Relaxed structures: I41/a ZrGeO4(001) on F-43m BAs(100)

2 cells of ZrGeO4(001) on 4 of BAs(100), with [1-10] along [011]; the film is strained by −1.8% and −1.8% in the plane and +1.7% along its normal. The learned potential PET-MAD placed the film on the substrate, for up to three pairs of terminations. DFT then relaxed up to 6 Å on each side of the interface, with the rest of the substrate held and the rest of the film rigid, and the same atoms of each slab alone.

The strained slab of I41/a ZrGeO4(001) alone (14 Ge, 56 O and 14 Zr atoms), relaxed in r2SCAN+rVV10:
84
Lattice="6.7606 0 0 0 6.7606 0 0 0 32" pbc="T T F"
O 6.334 1.629 7.036
O 2.746 1.897 7.036
O 2.953 5.009 7.036
O 6.126 5.277 7.036
Ge 1.159 1.763 7.796
Ge 4.54 5.143 7.796
Zr 4.54 1.763 8.016
Zr 1.159 5.143 8.016
O 1.402 0.29 8.766
O 0.917 3.236 8.766
O 4.782 3.67 8.766
O 4.298 6.616 8.767
O 5.903 1.578 9.786
O 3.176 1.947 9.785
O 2.523 4.959 9.786
O 6.556 5.327 9.785
Zr 2.851 0.072 10.63
Ge 6.231 0.072 10.627
Ge 2.851 3.453 10.627
Zr 6.231 3.453 10.63
O 0.96 0.389 11.507
O 1.361 3.136 11.507
O 4.34 3.77 11.506
O 4.742 6.516 11.507
O 3.059 1.439 12.431
O 6.024 2.088 12.434
O 6.44 4.819 12.431
O 2.643 5.469 12.434
Zr 1.161 1.762 13.318
Ge 4.541 1.762 13.317
Ge 1.161 5.143 13.317
Zr 4.542 5.142 13.318
O 4.861 0.281 14.203
O 4.209 3.243 14.201
O 1.481 3.661 14.203
O 0.829 6.624 14.201
O 2.522 1.553 15.116
O 6.55 1.972 15.113
O 5.902 4.933 15.116
O 3.17 5.352 15.113
Ge 2.85 0.072 16.001
Zr 6.231 0.073 15.999
Zr 2.851 3.453 15.999
Ge 6.23 3.452 16.001
O 4.333 0.398 16.882
O 4.748 3.128 16.884
O 0.952 3.778 16.882
O 1.368 6.509 16.884
O 6.44 1.439 17.795
O 2.643 2.088 17.798
O 3.059 4.819 17.795
O 6.024 5.469 17.798
Ge 1.161 1.762 18.681
Zr 4.542 1.762 18.682
Zr 1.161 5.142 18.682
Ge 4.541 5.143 18.681
O 1.481 0.281 19.566
O 0.829 3.243 19.564
O 4.861 3.661 19.566
O 4.209 6.624 19.564
O 5.906 1.562 20.491
O 3.167 1.962 20.49
O 2.526 4.942 20.491
O 6.547 5.342 20.49
Zr 2.849 0.071 21.366
Ge 6.228 0.071 21.367
Ge 2.848 3.451 21.367
Zr 6.229 3.451 21.366
O 0.973 0.399 22.207
O 1.343 3.127 22.208
O 4.353 3.779 22.207
O 4.723 6.507 22.208
O 3.065 1.52 23.232
O 6.014 2.007 23.233
O 6.445 4.9 23.232
O 2.633 5.388 23.233
Zr 1.158 1.761 23.97
Zr 4.538 5.142 23.97
Ge 4.539 1.761 24.198
Ge 1.159 5.142 24.198
O 4.669 0.174 24.961
O 4.409 3.35 24.96
O 1.288 3.554 24.961
O 1.029 6.73 24.96

The interface (40 As, 40 B, 14 Ge, 56 O and 14 Zr atoms), relaxed in r2SCAN+rVV10:
164
Lattice="6.7606 0 0 0 6.7606 0 0 0 56" pbc="T T F"
B 3.373 3.38 6.77
B 3.384 0 6.998
As 0.004 2.063 7.669
As 0.002 4.701 7.671
As 3.384 1.738 7.851
As 3.382 5.024 7.851
B 1.58 1.749 9.004
B 5.19 1.747 9.007
B 1.578 5.013 9.006
B 5.188 5.011 9.008
As 1.65 0.001 10.137
As 5.112 0 10.138
As 1.713 3.381 10.245
As 5.05 3.379 10.246
B 3.38 0 11.329
B 0 0 11.376
B 0.001 3.38 11.401
B 3.381 3.38 11.423
As 0 1.69 12.572
As 3.38 1.69 12.572
As 0 5.07 12.572
As 3.38 5.07 12.572
B 1.69 1.69 13.768
B 5.07 1.69 13.768
B 1.69 5.07 13.768
B 5.07 5.07 13.768
As 1.69 0 14.963
As 5.07 0 14.963
As 1.69 3.38 14.963
As 5.07 3.38 14.963
B 0 0 16.158
B 3.38 0 16.158
B 0 3.38 16.158
B 3.38 3.38 16.158
As 0 1.69 17.353
As 3.38 1.69 17.353
As 0 5.07 17.353
As 3.38 5.07 17.353
B 1.69 1.69 18.548
B 5.07 1.69 18.548
B 1.69 5.07 18.548
B 5.07 5.07 18.548
As 1.69 0 19.743
As 5.07 0 19.743
As 1.69 3.38 19.743
As 5.07 3.38 19.743
B 0 0 20.938
B 3.38 0 20.938
B 0 3.38 20.938
B 3.38 3.38 20.938
As 0 1.69 22.133
As 3.38 1.69 22.133
As 0 5.07 22.133
As 3.38 5.07 22.133
B 1.69 1.69 23.329
B 5.07 1.69 23.329
B 1.69 5.07 23.329
B 5.07 5.07 23.329
As 1.69 0 24.524
As 5.07 0 24.524
As 1.69 3.38 24.524
As 5.07 3.38 24.524
B 0.007 3.378 25.707
B 3.368 3.373 25.726
B 0.016 6.757 25.714
B 3.369 6.757 25.714
As 3.368 1.668 26.927
As 6.753 1.693 26.9
As 0.019 5.062 26.897
As 3.383 5.072 26.905
B 5.077 5.081 28.049
B 1.653 1.681 28.132
B 5.061 1.702 28.088
B 1.708 5.017 28.129
As 5.37 3.453 29.248
As 5.334 0.028 29.277
As 1.69 6.727 29.325
As 1.746 3.34 29.39
B 3.622 2.981 30.017
B 3.538 6.435 30.049
O 3.578 2.162 31.209
O 3.393 5.707 31.206
O 6.561 2.153 31.422
O 6.636 5.021 31.556
Ge 1.483 5.698 31.846
Ge 5.082 2.278 32.258
Zr 1.563 2.372 32.265
Zr 5.073 5.659 32.434
O 1.948 4.256 32.947
O 1.36 0.363 32.962
O 4.7 3.74 33.136
O 5.169 0.812 33.215
O 2.956 2.093 34.041
O 0.229 2.521 34.061
O 3.609 5.84 34.116
O 6.364 5.503 34.174
Ge 3.312 0.605 34.918
Zr 3.278 3.978 34.926
Zr 6.699 0.621 34.96
Ge 6.672 3.985 34.984
O 1.82 0.302 35.811
O 4.788 0.927 35.832
O 5.176 3.66 35.83
O 1.41 4.292 35.827
O 0.128 1.975 36.748
O 3.509 5.355 36.748
O 3.092 2.624 36.751
O 6.473 6.004 36.751
Ge 1.61 2.298 37.634
Zr 4.991 2.297 37.635
Zr 1.61 5.678 37.635
Ge 4.99 5.678 37.634
O 4.659 0.399 38.517
O 1.93 0.816 38.519
O 1.278 3.779 38.517
O 5.31 4.197 38.519
O 6.351 2.089 39.432
O 3.619 2.507 39.429
O 2.971 5.469 39.432
O 0.238 5.888 39.429
Zr 3.3 0.608 40.315
Ge 6.679 0.607 40.318
Ge 3.299 3.988 40.318
Zr 6.68 3.989 40.315
O 5.197 0.284 41.201
O 1.401 0.933 41.199
O 1.817 3.664 41.201
O 4.782 4.314 41.199
O 3.509 1.975 42.111
O 6.473 2.624 42.114
O 0.128 5.355 42.111
O 3.092 6.004 42.114
Zr 1.61 2.297 42.998
Ge 4.99 2.298 42.997
Ge 1.61 5.678 42.997
Zr 4.991 5.678 42.998
O 1.278 0.399 43.88
O 5.31 0.816 43.883
O 4.659 3.779 43.88
O 1.93 4.197 43.883
O 2.975 2.098 44.808
O 0.236 2.497 44.806
O 6.355 5.478 44.808
O 3.616 5.878 44.806
Ge 3.297 0.606 45.683
Zr 6.678 0.607 45.682
Zr 3.298 3.987 45.682
Ge 6.677 3.987 45.683
O 1.792 0.282 46.524
O 4.802 0.935 46.523
O 5.172 3.662 46.524
O 1.422 4.315 46.523
O 0.133 2.056 47.548
O 3.082 2.543 47.549
O 3.514 5.436 47.548
O 6.463 5.923 47.549
Zr 4.988 2.297 48.287
Zr 1.607 5.677 48.287
Ge 1.608 2.297 48.515
Ge 4.988 5.678 48.515
O 4.858 0.505 49.277
O 1.737 0.71 49.278
O 1.478 3.885 49.277
O 5.118 4.09 49.278
